Relaxed surfaces of CaPt3 (Pm-3m)

Miller indices refer to the conventional cell with roughly a = 4.1 Å. A slab's termination, or an adsorbate's site, needn't be the most stable one. Unless it was free, the lattice is the bulk crystal's, which may come from another functional.

A (111) slab (4 Ca and 12 Pt atoms), relaxed in r2SCAN:
16
Lattice="5.7525 0 0 2.8762 4.9818 0 0 0 22.0653" pbc="T T F"
Ca 0 0 7.026
Pt 4.351 2.512 7.628
Pt 7.154 2.512 7.628
Pt 5.752 4.939 7.628
Pt 1.396 0.806 9.827
Pt 4.357 0.806 9.827
Pt 2.876 3.37 9.827
Ca 5.752 3.321 9.963
Ca 2.876 1.661 12.102
Pt 5.752 1.612 12.239
Pt 4.272 4.176 12.239
Pt 7.233 4.176 12.239
Pt 2.876 0.043 14.438
Pt 1.475 2.47 14.438
Pt 4.277 2.47 14.438
Ca 0 0 15.04

A (111) slab with H added as an adsorbate (4 Ca, 1 H and 12 Pt atoms), relaxed in r2SCAN with the first 8 atoms held:
17
Lattice="5.7525 0 0 2.8762 4.9818 0 0 0 22.0653" pbc="T T F"
Ca 0 0 5.776
Pt 4.351 2.512 6.378
Pt 7.154 2.512 6.378
Pt 5.752 4.939 6.378
Pt 1.396 0.806 8.577
Pt 4.357 0.806 8.577
Pt 2.876 3.37 8.577
Ca 5.752 3.321 8.713
Ca 2.876 1.661 10.886
Pt 5.752 1.607 10.971
Pt 4.268 4.178 10.971
Pt 7.237 4.178 10.971
Pt 4.343 2.508 13.216
Pt 7.162 2.508 13.216
Pt 5.752 4.948 13.216
Ca 0 0 13.726
H 2.876 1.661 13.952

A (111) slab with H added as an adsorbate (4 Ca, 1 H and 12 Pt atoms), relaxed in r2SCAN with the first 8 atoms held:
17
Lattice="5.7525 0 0 2.8762 4.9818 0 0 0 22.0653" pbc="T T F"
Ca 0 0 5.776
Pt 4.351 2.512 6.378
Pt 7.154 2.512 6.378
Pt 5.752 4.939 6.378
Pt 1.396 0.806 8.577
Pt 4.357 0.806 8.577
Pt 2.876 3.37 8.577
Ca 5.752 3.321 8.713
Ca 2.876 1.661 10.825
Pt 5.752 1.609 10.997
Pt 4.27 4.177 10.997
Pt 7.235 4.177 10.997
Pt 2.876 0.098 13.225
Pt 1.523 2.442 13.225
Pt 4.229 2.442 13.225
H 5.752 3.321 13.748
Ca 0 0 13.8

A (111) slab with H added as an adsorbate (4 Ca, 1 H and 12 Pt atoms), relaxed in r2SCAN with the first 8 atoms held:
17
Lattice="5.7525 0 0 2.8762 4.9818 0 0 0 22.0653" pbc="T T F"
Ca 0 0 5.776
Pt 4.351 2.512 6.378
Pt 7.154 2.512 6.378
Pt 5.752 4.939 6.378
Pt 1.396 0.806 8.577
Pt 4.357 0.806 8.577
Pt 2.876 3.37 8.577
Ca 5.752 3.321 8.713
Ca 2.876 1.676 10.874
Pt 5.752 1.617 11.005
Pt 4.271 4.188 10.973
Pt 7.234 4.188 10.973
Pt 1.428 2.46 13.221
Pt 4.327 2.459 13.224
Pt 5.755 4.972 13.163
Ca 2.88 4.971 13.744
H 2.878 2.534 14.229

A (111) slab with CO added as an adsorbate (1 C, 4 Ca, 1 O and 12 Pt atoms), relaxed in r2SCAN with the first 8 atoms held:
18
Lattice="5.7525 0 0 2.8762 4.9818 0 0 0 22.0653" pbc="T T F"
Ca 0 0 5.776
Pt 4.351 2.512 6.378
Pt 7.154 2.512 6.378
Pt 5.752 4.939 6.378
Pt 1.396 0.806 8.577
Pt 4.357 0.806 8.577
Pt 2.876 3.37 8.577
Ca 5.752 3.321 8.713
Ca 2.875 1.661 10.873
Pt 5.751 1.599 10.992
Pt 4.26 4.183 10.991
Pt 7.243 4.184 10.992
Pt 4.326 2.501 13.236
Pt 7.174 2.501 13.235
Pt 5.75 4.967 13.236
Ca 5.75 0.002 13.935
C 2.873 1.663 14.473
O 2.872 1.664 15.682

A (111) slab with CO added as an adsorbate (1 C, 4 Ca, 1 O and 12 Pt atoms), relaxed in r2SCAN with the first 8 atoms held:
18
Lattice="5.7525 0 0 2.8762 4.9818 0 0 0 22.0653" pbc="T T F"
Ca 0 0 5.776
Pt 4.351 2.512 6.378
Pt 7.154 2.512 6.378
Pt 5.752 4.939 6.378
Pt 1.396 0.806 8.577
Pt 4.357 0.806 8.577
Pt 2.876 3.37 8.577
Ca 5.752 3.321 8.713
Ca 2.876 1.659 10.809
Pt 5.752 1.607 11.01
Pt 4.269 4.176 11.011
Pt 7.236 4.176 11.011
Pt 2.876 0.087 13.276
Pt 1.517 2.441 13.278
Pt 4.236 2.441 13.278
Ca 2.876 4.977 13.964
C 5.752 3.316 14.411
O 5.753 3.317 15.616

A (111) slab with CO added as an adsorbate (1 C, 4 Ca, 1 O and 12 Pt atoms), relaxed in r2SCAN with the first 8 atoms held:
18
Lattice="5.7525 0 0 2.8762 4.9818 0 0 0 22.0653" pbc="T T F"
Ca 0 0 5.776
Pt 4.351 2.512 6.378
Pt 7.154 2.512 6.378
Pt 5.752 4.939 6.378
Pt 1.396 0.806 8.577
Pt 4.357 0.806 8.577
Pt 2.876 3.37 8.577
Ca 5.752 3.321 8.713
Ca 2.835 1.637 10.848
Pt 5.684 1.59 11.011
Pt 4.218 4.128 11.01
Pt 7.203 4.159 11.004
Pt 2.828 0.05 13.157
Pt 1.456 2.427 13.158
Pt 4.4 2.542 13.305
Ca 8.585 4.958 13.728
C 3.864 2.23 15.042
O 3.607 2.079 16.162
